Relaxed point defects in ZnGa2TeS3 (P1)

Each is one defect in a periodic cell, named by the atoms that it adds and removes. Nearby atoms may have rearranged, and its site needn't be the most stable one. Unless it was free, the lattice is the bulk crystal's, which may come from another functional.

One interstitial Zn atom (Ga14S21Te7Zn8, charge +1, atomic moments summing to 0.6 μB), loosely relaxed in r2SCAN:
50
Lattice="2.831 8.326 5.4417 -8.3772 2.6534 5.569 -0.2855 -5.3536 10.7281" pbc="T T T"
Ga -0.13 2.932 2.839
S -1.391 1.453 4.038
S 1.309 4.249 4.018
Ga -0.018 0.188 5.385
Zn -2.822 2.761 5.401
Ga 0.044 5.62 5.416
S 1.398 6.948 6.729
S -4.218 1.333 6.782
Te -1.326 -1.472 6.908
Te -6.976 4.069 6.882
Te -1.262 4.056 7.023
Ga -2.862 5.704 8.249
Ga -2.915 0.041 8.252
Zn -5.483 2.574 8.337
S -1.582 1.474 9.43
S 1.356 4.272 9.419
S -4.303 -1.321 9.452
S -4.228 4.168 9.523
S -1.428 7.031 9.519
S -7.104 1.364 9.561
S -4.094 9.65 9.556
Zn -0.2 0.073 10.722
Ga -2.933 -2.631 10.759
Ga -2.844 2.782 10.844
Zn -0.126 5.527 10.765
Ga -2.783 8.312 10.848
Zn -5.709 -0.086 10.875
Zn -5.748 5.494 10.893
S -1.648 -1.223 12.063
S -1.552 4.202 12.098
S -7.168 -1.365 12.184
Te 1.389 1.4 12.31
S -7.101 4.199 12.278
Te -4.043 6.732 12.442
Te -4.174 1.29 12.47
Ga -0.271 2.964 13.545
Ga -5.872 -2.628 13.586
Ga -5.797 2.927 13.663
Ga -5.702 8.29 13.683
S -1.588 1.557 14.809
S 1.112 4.346 14.762
S -4.508 -1.26 14.852
S -7.146 1.508 14.863
S -4.406 4.279 14.894
Zn 2.405 2.82 15.969
Ga -5.698 0.253 16.116
Zn -3.034 2.849 16.161
Ga -5.664 5.615 16.295
S -4.46 1.547 17.519
Te -1.417 4.128 17.776

One interstitial Ga atom (Ga15S21Te7Zn7, charge +3), loosely relaxed in r2SCAN:
50
Lattice="2.831 8.326 5.4417 -8.3772 2.6534 5.569 -0.2855 -5.3536 10.7281" pbc="T T T"
Ga -0.109 2.795 2.652
S -1.376 1.478 4.004
S 1.364 4.219 4.012
Ga -0.054 0.113 5.316
Zn -2.94 2.652 5.333
Ga 0.001 5.683 5.452
S -4.35 1.362 6.697
S 1.33 6.979 6.756
Te -1.405 -1.434 6.889
Te -1.303 3.986 6.904
Te -6.833 3.848 7.062
Ga -3.073 0.096 8.136
Ga -2.842 5.481 8.332
S -1.686 1.482 9.349
S 1.305 4.271 9.334
S -4.386 -1.31 9.415
S -1.506 6.942 9.448
S -7.185 1.41 9.491
S -4.247 4.104 9.473
S -4.208 9.572 9.553
Zn -0.432 -0.073 10.52
Ga -3.036 -2.58 10.744
Zn -5.817 -0.003 10.767
Ga -2.894 2.802 10.817
Zn -0.12 5.525 10.752
Zn -5.621 5.325 10.915
Ga -2.73 8.207 10.911
Te 1.057 1.619 12.011
S -1.696 -1.239 12.071
S -1.579 4.224 12.087
S -7.271 -1.305 12.153
S -7.132 4.138 12.215
Te -4.216 1.257 12.404
Te -4.117 6.741 12.482
Ga -5.954 -2.589 13.467
Ga -5.84 2.86 13.601
Ga -0.418 3.09 13.67
Ga -5.723 8.363 13.712
S -4.642 -1.277 14.821
S -1.659 1.549 14.817
S 1.073 4.382 14.793
S -7.19 1.454 14.86
S -4.459 4.215 14.879
Ga -5.946 0.077 16.148
Zn 2.35 2.962 16.12
Ga -5.605 5.72 16.147
Zn -3.062 2.905 16.169
S -4.498 1.448 17.607
Te -1.463 4.131 17.799
Ga -5.805 2.767 19.009

One interstitial Ga atom (Ga15S21Te7Zn7, charge +1), relaxed in r2SCAN:
50
Lattice="2.831 8.326 5.4417 -8.3772 2.6534 5.569 -0.2855 -5.3536 10.7281" pbc="T T T"
Ga -0.032 2.852 2.789
S -1.387 1.44 3.973
S 1.311 4.244 4.018
Zn -2.839 2.777 5.243
Ga -0.168 0.171 5.434
Ga 0.019 5.618 5.37
S -4.125 1.266 6.513
S 1.317 6.957 6.723
Te -1.288 4.015 6.933
Te -1.384 -1.476 6.998
Te -6.797 3.894 7.073
Ga -3.009 0.107 8.237
Ga -2.818 5.681 8.168
Ga -5.115 2.156 8.818
S -1.633 1.515 9.435
S 1.237 4.229 9.413
S -4.334 -1.309 9.472
S -1.468 6.987 9.469
S -4.157 9.643 9.542
S -4.103 4.426 9.626
S -7.433 1.284 9.666
Zn -0.258 0.082 10.712
Ga -2.957 -2.622 10.778
Zn -0.151 5.551 10.8
Ga -2.806 8.301 10.797
Zn -5.822 -0.09 10.854
Ga -2.815 2.907 10.875
Zn -5.751 5.545 10.959
S -1.611 -1.278 12.078
S -7.257 -1.375 12.177
S -7.11 4.126 12.235
S -1.535 4.262 12.201
Te 1.342 1.397 12.304
Te -4.213 1.325 12.381
Te -4.086 6.821 12.514
Ga -5.955 -2.62 13.58
Ga -0.241 2.983 13.592
Ga -5.838 2.866 13.682
Ga -5.86 8.288 13.702
S -4.569 -1.209 14.78
S -1.612 1.573 14.79
S -7.15 1.451 14.942
S -4.463 4.264 14.877
S 1.138 4.335 14.851
Zn 2.478 2.85 16.095
Zn -3.071 2.856 16.14
Ga -5.74 0.156 16.215
Ga -5.727 5.602 16.277
S -4.461 1.538 17.525
Te -1.487 4.151 17.776

One interstitial Ga atom (Ga15S21Te7Zn7, charge +2, atomic moments summing to 0.7 μB), relaxed in r2SCAN:
50
Lattice="2.831 8.326 5.4417 -8.3772 2.6534 5.569 -0.2855 -5.3536 10.7281" pbc="T T T"
Ga -0.198 2.772 2.695
S -1.474 1.399 4
S 1.148 4.134 4.071
Ga -0.094 0.097 5.31
Zn -2.923 2.674 5.365
Ga -0.049 5.651 5.453
S -4.327 1.388 6.741
S 1.329 6.96 6.717
Te -1.417 -1.453 6.897
Te -1.293 3.978 6.965
Te -6.853 3.906 7.077
Ga -3.046 0.114 8.153
Ga -2.873 5.508 8.295
S -4.391 -1.295 9.387
S -1.664 1.483 9.39
S 1.298 4.266 9.367
S -7.217 1.409 9.475
S -4.265 4.14 9.478
S -1.54 6.964 9.451
S -4.087 9.783 9.604
Zn -0.377 -0.051 10.587
Ga -3.043 -2.584 10.705
Zn -5.832 0.003 10.742
Ga -2.901 2.833 10.807
Zn -0.156 5.535 10.751
Zn -5.716 5.35 10.88
Ga -2.742 8.304 10.893
S -7.242 -1.302 12.137
S -1.724 -1.256 12.051
Te 1.193 1.5 12.116
S -1.564 4.205 12.098
S -7.164 4.11 12.213
Te -4.233 1.275 12.374
Te -4.151 6.773 12.408
Ga -5.884 -2.528 13.483
Ga -5.862 2.852 13.603
Ga -0.351 3.028 13.622
Ga -5.753 8.347 13.704
S -4.55 -1.222 14.81
S -1.646 1.541 14.778
S -4.475 4.238 14.837
S 1.078 4.372 14.779
S -7.194 1.44 14.861
Ga -5.894 0.084 16.139
Zn -3.07 2.888 16.09
Zn 2.379 2.984 16.124
Ga -5.622 5.686 16.187
S -4.408 1.398 17.443
Te -1.489 4.137 17.737
Ga -5.619 2.6 19.229

S in place of one Zn atom (Ga14S22Te7Zn6, charge +2), loosely relaxed in r2SCAN:
49
Lattice="2.831 8.326 5.4417 -8.3772 2.6534 5.569 -0.2855 -5.3536 10.7281" pbc="T T T"
Ga -0.173 2.873 2.665
S -1.441 1.513 4.007
S 1.206 4.335 4.035
Ga -0.135 0.116 5.232
Zn -2.928 2.747 5.408
Ga -0.058 5.73 5.483
S -4.34 1.395 6.752
S 1.412 6.947 6.755
Te -1.346 -1.406 6.926
Te -1.266 4.04 6.979
Te -6.825 3.994 7.104
Ga -3.031 0.152 8.15
Ga -2.845 5.631 8.264
S -4.463 -1.264 9.317
S -1.586 1.454 9.375
S -4.056 4.095 9.393
S 1.327 4.211 9.439
S -7.186 1.394 9.503
S -1.464 6.999 9.489
S -4.161 9.662 9.584
Ga -3.06 -2.626 10.677
Zn -0.256 0.032 10.653
Zn -5.835 -0.023 10.831
Ga -2.752 2.878 10.765
Zn -0.104 5.545 10.767
Ga -2.742 8.358 10.826
S -6.087 5.465 10.897
S -1.736 -1.221 11.979
S -1.497 4.235 12.13
S -7.22 -1.352 12.212
Te 1.299 1.322 12.333
Te -4.189 1.36 12.336
S -7.187 4.235 12.264
Te -4.109 6.654 12.462
Ga -5.924 -2.598 13.638
Ga -0.267 2.966 13.581
Ga -5.706 2.885 13.724
Ga -5.762 8.314 13.785
S -4.542 -1.202 14.84
S -1.648 1.593 14.812
S 1.1 4.358 14.791
S -7.105 1.487 14.878
S -4.404 4.289 14.953
Zn 2.495 2.959 16.117
Ga -5.755 0.185 16.23
Zn -3.078 2.82 16.229
Ga -5.685 5.585 16.373
S -4.457 1.516 17.586
Te -1.47 4.169 17.781

S in place of one Zn atom (Ga14S22Te7Zn6, charge +1, atomic moments summing to 0.6 μB), loosely relaxed in r2SCAN:
49
Lattice="2.831 8.326 5.4417 -8.3772 2.6534 5.569 -0.2855 -5.3536 10.7281" pbc="T T T"
Ga -0.218 2.79 2.66
S -1.487 1.437 4.006
S 1.089 4.147 4.137
Ga -0.184 0.06 5.295
Zn -2.885 2.758 5.402
Ga -0.03 5.771 5.533
S 0.992 1.519 6.732
S -4.269 1.444 6.781
S 1.469 6.966 6.755
Te -1.408 -1.483 6.941
Te -1.266 4.088 6.986
Te -6.807 3.979 7.087
Ga -2.995 0.16 8.174
Ga -2.858 5.652 8.273
S -4.395 -1.239 9.384
S -1.553 1.456 9.404
S -4.053 4.122 9.396
S 1.355 4.263 9.42
S -7.174 1.435 9.546
S -1.469 7.024 9.49
S -4.113 9.668 9.578
Ga -3.03 -2.6 10.69
Zn -0.217 0.047 10.682
Ga -2.774 2.888 10.749
S -6.306 5.26 10.717
Zn -0.15 5.532 10.747
Zn -5.826 -0.009 10.84
Ga -2.699 8.404 10.883
S -1.712 -1.222 12.003
S -1.516 4.223 12.133
S -7.21 -1.353 12.2
Te 1.35 1.353 12.345
Te -4.203 1.389 12.351
Te -4.008 6.757 12.458
Ga -5.903 -2.594 13.621
Ga -0.244 2.982 13.566
Ga -5.792 2.932 13.653
Ga -5.663 8.325 13.769
S -4.531 -1.198 14.838
S -1.605 1.588 14.807
S 1.115 4.355 14.81
S -7.116 1.49 14.867
S -4.435 4.29 14.901
Ga -5.762 0.194 16.217
Zn -3.087 2.84 16.184
Ga -5.686 5.605 16.336
S -4.454 1.531 17.558
Te -1.474 4.172 17.748
Zn -5.841 5.61 21.657

S in place of one Ga atom (Ga13S22Te7Zn7, charge +3), loosely relaxed in r2SCAN:
49
Lattice="2.831 8.326 5.4417 -8.3772 2.6534 5.569 -0.2855 -5.3536 10.7281" pbc="T T T"
Ga -0.276 2.917 2.651
S -2.027 1.582 3.541
S 1.121 4.158 3.999
S 0.065 -0.085 5.414
Zn -3.001 2.8 5.389
Ga 0.017 5.625 5.414
S 1.35 7.016 6.68
S -4.238 1.316 6.752
Te -1.255 3.991 6.943
Te -1.214 -1.721 7.164
Te -6.961 3.92 7.155
Ga -2.94 0.096 8.184
Ga -2.836 5.574 8.271
S -4.34 -1.325 9.369
S -1.615 1.552 9.364
S 1.32 4.286 9.42
S -4.246 4.196 9.461
S -1.466 6.971 9.504
S -4.084 9.675 9.555
S -7.186 1.367 9.651
Ga -2.885 -2.409 10.731
Zn -0.195 0.247 10.668
Zn -5.699 5.538 10.696
Zn -5.687 -0.092 10.832
Ga -2.883 2.894 10.775
Zn -0.129 5.533 10.815
Ga -2.751 8.322 10.876
S -1.641 -1.025 11.995
S -7.08 -1.437 12.117
S -7.177 3.859 12.111
S -1.615 4.285 12.118
Te -4.143 1.297 12.397
Te 1.355 1.459 12.372
Te -4.165 6.778 12.451
Ga -0.308 3.08 13.52
Ga -5.806 2.745 13.71
Ga -5.824 8.351 13.676
Ga -5.893 -2.488 13.754
S 1.102 4.515 14.718
S -1.559 1.691 14.877
S -4.457 4.228 14.877
S -4.611 -1.053 14.96
S -7.164 1.478 15.018
Zn -3.351 2.515 15.986
Zn 2.518 2.941 16.018
Ga -5.697 5.6 16.298
Ga -5.878 0.194 16.415
S -4.488 1.549 17.69
Te -1.182 4.345 18.01

S in place of one Ga atom (Ga13S22Te7Zn7, charge +1), loosely relaxed in r2SCAN:
49
Lattice="2.831 8.326 5.4417 -8.3772 2.6534 5.569 -0.2855 -5.3536 10.7281" pbc="T T T"
Ga -0.185 2.845 2.751
S -1.634 1.469 4.01
S 1.19 4.175 4.016
S -0.022 0.414 5.396
Ga 0.012 5.626 5.389
Zn -3.008 2.784 5.452
S 1.385 6.932 6.68
S -4.317 1.357 6.772
Te -1.254 -1.339 6.871
Te -1.313 4.058 6.971
Te -6.904 3.91 7.114
Ga -3.005 0.173 8.213
Ga -2.925 5.613 8.268
S -7.068 1.204 9.347
S -4.284 -1.335 9.37
S -1.625 1.526 9.446
S 1.319 4.248 9.392
S -4.262 4.18 9.485
S -1.521 6.979 9.486
S -4.114 9.662 9.557
Ga -2.937 -2.587 10.724
Zn -5.799 -0.098 10.722
Zn -0.256 0.124 10.748
Zn -0.136 5.53 10.712
Ga -2.889 2.908 10.823
Zn -5.753 5.455 10.813
Ga -2.793 8.32 10.881
S -7.171 -1.375 12.148
S -1.694 -1.204 12.065
S -1.529 4.266 12.12
Te 1.359 1.41 12.339
Te -4.253 1.326 12.364
S -7.196 4.221 12.363
Te -4.126 6.688 12.407
Ga -5.908 -2.585 13.623
Ga -0.254 3.016 13.555
Ga -5.823 2.826 13.741
Ga -5.72 8.284 13.674
S 1.155 4.437 14.721
S -1.598 1.626 14.813
S -4.606 -1.163 14.877
S -4.442 4.239 14.924
S -7.193 1.469 14.967
Zn 2.483 2.925 16.039
Zn -3.069 2.803 16.217
Ga -5.844 0.172 16.303
Ga -5.699 5.614 16.304
S -4.486 1.533 17.588
Te -1.396 4.186 17.805

S in place of one Ga atom (Ga13S22Te7Zn7, charge +2, atomic moments summing to 0.7 μB), loosely relaxed in r2SCAN:
49
Lattice="2.831 8.326 5.4417 -8.3772 2.6534 5.569 -0.2855 -5.3536 10.7281" pbc="T T T"
Ga -0.286 2.897 2.667
S -2.038 1.544 3.544
S 1.119 4.104 4.03
Zn -3.039 2.778 5.365
Ga 0.01 5.595 5.408
S 0.219 0.031 5.525
S -4.307 1.353 6.747
S 1.344 6.931 6.707
Te -1.32 3.995 6.929
Te -1.24 -1.48 6.976
Te -6.956 3.925 7.163
Ga -2.959 0.171 8.161
Ga -2.896 5.565 8.272
S -4.276 -1.326 9.353
S -7.16 1.247 9.431
S -1.621 1.572 9.393
S 1.32 4.204 9.404
S -4.261 4.175 9.49
S -1.499 6.962 9.469
S -4.096 9.683 9.563
Ga -2.831 -2.448 10.701
Zn -5.735 -0.065 10.72
Zn -0.198 0.239 10.673
Zn -0.103 5.537 10.729
Ga -2.871 2.913 10.811
Zn -5.787 5.404 10.813
Ga -2.772 8.308 10.868
S -1.644 -1.041 12.002
S -7.089 -1.387 12.122
S -1.538 4.29 12.12
Te -4.216 1.332 12.363
Te 1.368 1.434 12.374
S -7.17 4.137 12.388
Te -4.154 6.711 12.398
Ga -0.262 3.063 13.553
Ga -5.916 -2.48 13.739
Ga -5.766 2.868 13.733
Ga -5.781 8.263 13.672
S -1.565 1.638 14.842
S 1.15 4.409 14.791
S -4.632 -1.049 14.944
S -7.155 1.529 14.974
S -4.36 4.247 14.959
Zn -3.304 2.484 16.016
Zn 2.482 2.898 16.08
Ga -5.671 5.602 16.334
Ga -5.924 0.204 16.378
S -4.522 1.538 17.675
Te -1.199 4.348 17.996

Te in place of one Zn atom (Ga14S21Te8Zn6, charge +2), loosely relaxed in r2SCAN:
49
Lattice="2.831 8.326 5.4417 -8.3772 2.6534 5.569 -0.2855 -5.3536 10.7281" pbc="T T T"
Ga -0.21 2.913 2.674
S 1.137 4.489 3.862
S -1.409 1.499 4.047
Ga -0.16 0.06 5.32
Zn -2.912 2.729 5.403
Ga -0.048 5.768 5.43
S 1.394 6.981 6.746
S -4.327 1.405 6.777
S 1.11 1.388 6.861
Te -1.217 4.049 6.929
Te -1.406 -1.476 6.954
Te -6.848 3.992 7.162
Ga -3.036 0.131 8.174
Ga -2.744 5.688 8.186
S -4.448 -1.272 9.35
S -3.926 4.07 9.343
S -1.578 1.456 9.371
S 1.31 4.248 9.399
S -7.203 1.386 9.532
S -1.446 7.024 9.502
S -4.161 9.683 9.579
Ga -3.057 -2.611 10.689
Zn -0.246 0.033 10.663
Te -5.903 5.304 10.656
Zn -5.834 -0.033 10.835
Ga -2.723 2.801 10.838
Zn -0.14 5.519 10.767
Ga -2.726 8.408 10.816
S -1.754 -1.2 11.982
S -1.526 4.23 12.148
S -7.234 -1.337 12.197
Te 1.317 1.396 12.278
Te -4.203 1.324 12.37
Te -4.097 6.699 12.434
Ga -5.932 -2.571 13.626
Ga -0.25 2.987 13.59
Ga -5.777 2.805 13.767
Ga -5.787 8.355 13.769
S -1.668 1.649 14.812
S 1.113 4.371 14.815
S -4.546 -1.207 14.87
S -7.133 1.394 14.943
S -4.454 4.272 14.92
Zn 2.497 2.961 16.121
Zn -3.096 2.887 16.226
Ga -5.75 0.154 16.288
Ga -5.7 5.628 16.321
S -4.451 1.536 17.606
Te -1.476 4.189 17.795

Te in place of one Zn atom (Ga14S21Te8Zn6, charge +1, atomic moments summing to 0.6 μB), loosely relaxed in r2SCAN:
49
Lattice="2.831 8.326 5.4417 -8.3772 2.6534 5.569 -0.2855 -5.3536 10.7281" pbc="T T T"
Ga -0.19 2.877 2.684
S 1.174 4.382 3.888
S -1.414 1.478 4.051
Ga -0.18 0.051 5.373
Zn -2.892 2.739 5.398
Ga 0.008 5.743 5.426
S 1.401 6.997 6.738
S -4.278 1.429 6.77
S 0.985 1.377 6.945
Te -1.221 4.08 6.932
Te -1.441 -1.508 6.964
Te -6.865 3.966 7.085
Ga -3.025 0.134 8.181
Ga -2.773 5.695 8.203
S -3.955 4.04 9.276
S -4.39 -1.257 9.415
S -1.567 1.448 9.395
S 1.332 4.295 9.393
S -1.476 7.033 9.51
S -7.208 1.436 9.567
S -4.13 9.684 9.562
Te -6.054 5.078 10.602
Ga -3.03 -2.592 10.717
Zn -0.228 0.037 10.688
Zn -5.837 -0.015 10.822
Ga -2.752 2.83 10.8
Zn -0.158 5.531 10.753
Ga -2.748 8.41 10.884
S -1.73 -1.202 12.015
S -1.554 4.24 12.129
S -7.22 -1.333 12.189
Te 1.335 1.417 12.292
Te -4.223 1.369 12.361
Te -4.019 6.813 12.504
Ga -5.918 -2.569 13.618
Ga -0.271 3.002 13.567
Ga -5.712 8.372 13.736
Ga -5.813 2.85 13.755
S -4.527 -1.198 14.85
S -1.635 1.628 14.81
S 1.094 4.364 14.813
S -7.131 1.407 14.94
S -4.452 4.273 14.918
Zn 2.49 2.935 16.069
Zn -3.083 2.874 16.215
Ga -5.752 0.149 16.264
Ga -5.701 5.648 16.303
S -4.459 1.535 17.583
Te -1.47 4.185 17.788

Te in place of one Ga atom (Ga13S21Te8Zn7, charge +3), loosely relaxed in r2SCAN:
49
Lattice="2.831 8.326 5.4417 -8.3772 2.6534 5.569 -0.2855 -5.3536 10.7281" pbc="T T T"
Ga -0.281 2.919 2.624
S -2.108 1.577 3.459
S 1.123 4.095 4.026
Te -0.04 0.172 5.324
Zn -3.049 2.803 5.349
Ga 0.014 5.59 5.401
S -4.269 1.344 6.733
S 1.337 6.955 6.708
Te -1.298 3.968 6.913
Te -1.302 -1.619 7.082
Te -6.962 3.926 7.153
Ga -2.987 0.16 8.201
Ga -2.869 5.549 8.268
S -4.325 -1.321 9.363
S -1.616 1.564 9.37
S 1.325 4.224 9.411
S -7.135 1.261 9.507
S -4.245 4.167 9.479
S -1.481 6.965 9.46
S -4.105 9.661 9.56
Ga -2.862 -2.439 10.69
Zn -0.181 0.257 10.656
Zn -0.159 5.495 10.732
Zn -5.695 -0.108 10.841
Ga -2.874 2.891 10.801
Zn -5.685 5.477 10.776
Ga -2.748 8.316 10.858
S -1.64 -1.036 11.96
S -1.579 4.272 12.127
S -7.141 -1.372 12.156
Te -4.143 1.29 12.396
Te 1.369 1.437 12.376
S -6.976 4.111 12.366
Te -4.109 6.751 12.436
Ga -0.286 3.047 13.544
Ga -5.81 8.26 13.645
Ga -5.96 -2.469 13.758
Ga -5.676 2.8 13.793
S 1.122 4.42 14.777
S -4.645 -1.045 14.935
S -1.569 1.633 14.856
S -7.139 1.521 14.984
S -4.323 4.252 14.986
Zn -3.248 2.518 16.096
Zn 2.492 2.897 16.064
Ga -5.672 5.594 16.33
Ga -5.9 0.21 16.395
S -4.508 1.532 17.702
Te -1.286 4.378 17.941

Te in place of one Ga atom (Ga13S21Te8Zn7, charge +1), loosely relaxed in r2SCAN:
49
Lattice="2.831 8.326 5.4417 -8.3772 2.6534 5.569 -0.2855 -5.3536 10.7281" pbc="T T T"
Te -0.371 3.177 2.961
S 1.62 4.386 4.149
S -1.564 1.136 4.154
Ga -0.035 0.022 5.448
Zn -2.924 2.629 5.44
Ga 0.161 5.667 5.468
S -4.419 1.441 6.789
S 1.368 7.032 6.843
Te -1.242 4.032 6.923
Te -1.455 -1.471 7.002
Te -6.943 4.062 7.185
Ga -3.09 0.167 8.164
Ga -2.865 5.596 8.235
S -1.665 1.567 9.305
S -4.439 -1.266 9.357
S 1.319 4.291 9.413
S -4.205 4.193 9.486
S -1.542 6.993 9.499
S -7.173 1.393 9.565
S -4.175 9.724 9.598
Zn -0.193 0.177 10.46
Ga -3.098 -2.649 10.571
Zn -5.813 -0.037 10.832
Ga -2.856 2.869 10.794
Zn -0.169 5.541 10.775
Zn -5.624 5.385 10.938
Ga -2.826 8.356 10.872
S -1.748 -1.132 11.645
S -1.562 4.213 12.135
S -7.249 -1.329 12.175
Te 1.342 1.366 12.214
S -7.098 4.113 12.243
Te -4.16 1.288 12.385
Te -4.093 6.786 12.495
Ga -0.27 2.918 13.509
Ga -5.966 -2.574 13.597
Ga -5.763 2.871 13.636
Ga -5.717 8.356 13.765
S -7.112 1.432 14.836
S -1.536 1.508 14.821
S 1.083 4.295 14.768
S -4.582 -1.26 14.901
S -4.415 4.245 14.892
Zn 2.425 2.931 16.127
Ga -5.768 0.212 16.232
Zn -3.037 2.798 16.15
Ga -5.681 5.624 16.265
S -4.439 1.522 17.552
Te -1.484 4.194 17.756

Zn in place of one S atom (Ga14S20Te7Zn8, charge +2), relaxed in r2SCAN:
49
Lattice="2.831 8.326 5.4417 -8.3772 2.6534 5.569 -0.2855 -5.3536 10.7281" pbc="T T T"
Ga -0.05 2.845 2.768
S -1.388 1.504 4.047
S 1.337 4.204 4.093
Ga -0.056 0.123 5.335
Zn -2.893 2.721 5.417
Zn 2.768 8.229 5.402
Ga 0.027 5.656 5.456
S -4.262 1.411 6.805
S 1.387 6.959 6.758
Te -1.362 -1.47 6.883
Te -1.614 4.371 6.975
Te -6.754 3.878 7.126
Ga -2.955 0.108 8.167
Ga -3.287 5.99 8.343
Zn -5.066 7.708 8.317
S 1.298 4.244 9.328
S -4.277 -1.33 9.413
S -1.584 1.513 9.372
S -7.178 1.417 9.504
S -1.503 6.98 9.525
S -4.206 4.177 9.561
S -4.099 9.617 9.598
Zn -0.355 0.016 10.63
Ga -2.923 -2.635 10.721
Zn -5.761 -0.025 10.727
Zn -0.134 5.532 10.728
Ga -2.825 2.856 10.795
Zn -5.657 5.335 10.962
Ga -2.649 8.31 10.955
S -7.192 -1.378 12.08
S -1.631 -1.284 12.072
Te 1.401 1.349 12.099
S -1.432 4.155 12.113
S -7.179 4.154 12.272
Te -4.162 1.247 12.353
Te -4.071 6.778 12.474
Ga -5.941 -2.715 13.425
Ga -5.811 2.823 13.512
Ga -0.115 2.959 13.526
Ga -5.701 8.33 13.732
S -4.618 -1.334 14.716
S -1.499 1.538 14.673
S -7.185 1.488 14.843
S -4.472 4.208 14.788
S 1.218 4.327 14.797
Zn -2.727 3.159 15.733
Ga -6.198 -0.206 15.84
Ga -5.638 5.656 16.148
Te -1.407 4.036 17.732

Zn in place of one S atom (Ga14S20Te7Zn8, charge +4), relaxed in r2SCAN:
49
Lattice="2.831 8.326 5.4417 -8.3772 2.6534 5.569 -0.2855 -5.3536 10.7281" pbc="T T T"
S 1.37 4.296 4.098
Ga -0.046 5.602 5.354
Ga 0.359 -0.287 5.659
Zn -3.324 3.073 5.775
S -4.379 1.401 6.848
S 1.436 6.886 6.78
Te -1.461 -1.431 6.93
Te -1.244 3.978 6.972
Te -6.814 4 7.144
Zn -0.212 7.841 7.999
Ga -2.979 0.228 8.247
Ga -2.931 5.547 8.214
S -4.264 -1.272 9.416
S -1.596 1.626 9.392
S 1.347 4.216 9.406
S -7.057 1.372 9.484
S -4.208 4.178 9.5
S -1.533 6.899 9.577
S -4.173 9.715 9.603
Zn -0.21 0.265 10.645
Zn -0.322 -5.283 10.669
Ga -2.79 -2.463 10.671
Zn -5.676 -0.057 10.835
Zn -0.079 5.387 10.809
Ga -2.842 2.909 10.856
Zn -5.666 5.389 10.863
Ga -2.841 8.424 10.931
S -1.671 -1.023 12.076
S -7.193 -1.27 12.174
S -7.108 4.132 12.242
S -1.552 4.274 12.189
Te 1.383 1.439 12.341
Te -4.18 1.359 12.425
Te -4.059 6.736 12.449
Ga 0.012 -1.988 13.117
Ga -0.243 3.021 13.576
Ga -6.044 -2.435 13.744
Ga -5.768 2.934 13.722
Ga -5.634 8.235 13.824
S -1.593 1.633 14.836
S 1.173 4.39 14.812
S -4.575 -1.079 14.858
S -7.171 1.549 14.918
S -4.394 4.313 14.917
Ga -5.813 0.301 16.244
Zn -3.126 2.81 16.153
Ga -5.645 5.625 16.342
S -4.459 1.571 17.616
Te -1.594 4.475 17.653

Zn in place of one S atom (Ga14S20Te7Zn8, charge -2), relaxed in r2SCAN:
49
Lattice="2.831 8.326 5.4417 -8.3772 2.6534 5.569 -0.2855 -5.3536 10.7281" pbc="T T T"
Ga -0.35 2.944 2.819
Zn -1.81 1.514 4.014
S 1.299 4.293 3.972
Ga -0.226 0.071 5.091
Ga 0.093 5.585 5.414
Zn -3.248 2.554 5.48
S 1.435 6.923 6.77
Te -1.346 4.032 6.902
Te -1.382 -1.503 7.002
S -4.578 1.366 7.054
Te -6.892 4.111 7.084
Ga -3.056 0.073 8.15
Ga -2.851 5.628 8.24
S -1.682 1.557 9.297
S -4.341 -1.385 9.414
S 1.33 4.241 9.413
S -7.123 1.22 9.545
S -4.217 4.228 9.462
S -1.492 6.993 9.547
S -4.078 9.674 9.586
Zn -0.226 0.221 10.532
Ga -2.884 -2.549 10.723
Zn -5.743 -0.112 10.812
Ga -2.881 2.88 10.751
Zn -5.819 5.429 10.787
Zn -0.104 5.547 10.818
Ga -2.768 8.345 10.945
Zn -5.53 10.929 10.999
S -1.595 -1.075 11.834
S -7.133 4.064 12.12
S -1.535 4.186 12.112
S -7.164 -1.387 12.192
Te 1.358 1.408 12.275
Te -4.155 1.325 12.376
Te -4.146 6.674 12.379
Ga -5.789 2.957 13.564
Ga -0.25 2.968 13.572
Ga -5.859 -2.55 13.683
Ga -5.664 8.262 13.731
S -7.123 1.59 14.84
S 1.139 4.277 14.849
S -4.601 -1.094 14.905
S -1.565 1.587 14.852
S -4.386 4.259 14.921
Ga -5.852 0.271 16.232
Zn -2.99 2.853 16.234
Ga -5.659 5.617 16.292
S -4.428 1.573 17.566
Te -1.331 4.226 17.869

Zn in place of one S atom (Ga14S20Te7Zn8, charge -4), loosely relaxed in r2SCAN:
49
Lattice="2.831 8.326 5.4417 -8.3772 2.6534 5.569 -0.2855 -5.3536 10.7281" pbc="T T T"
Ga -0.037 2.836 2.816
S -1.463 1.47 4.052
S 1.295 4.17 4.137
Ga -0.146 0.097 5.335
Ga -0.04 5.686 5.323
Zn -2.948 2.754 5.408
Zn 2.678 8.322 5.539
S 1.29 6.911 6.805
Te -1.49 -1.49 6.882
S -4.268 1.41 6.865
Te -1.52 4.296 6.938
Te -6.861 3.877 7.166
Ga -2.955 0.145 8.26
Ga -3.251 6.01 8.298
S -4.25 -1.259 9.532
S -1.576 1.486 9.527
S -4.282 4.128 9.516
S 1.232 4.201 9.462
S -1.513 -3.722 9.636
S -7.272 1.298 9.591
S -1.5 7.068 9.574
S -4.177 9.695 9.685
Zn -0.107 -0.028 10.704
Ga -2.942 2.889 10.847
Zn -0.338 5.472 10.777
Zn -5.842 -0.099 10.861
Zn -5.688 5.349 10.9
Ga -2.753 8.399 10.936
Ga -2.845 -2.499 10.96
S -1.801 4.316 12.125
S -7.205 4.103 12.208
S -1.567 -1.085 12.258
Te -4.255 1.27 12.432
Te -4.107 6.811 12.483
Ga 0.334 3.324 13.124
Ga -5.964 -2.741 13.541
Ga -5.928 2.836 13.652
Ga -5.827 8.263 13.756
S -1.183 1.766 14.556
S -4.488 4.337 14.576
S -7.32 1.369 14.686
S -4.661 -1.375 14.777
Zn -2.975 2.649 15.785
Ga -5.767 0.234 16.211
Ga -5.694 5.432 16.203
Zn -4.556 1.893 17.322
Te -1.522 4.151 17.593
S -4.437 6.848 17.554
Te -6.551 3.561 17.76
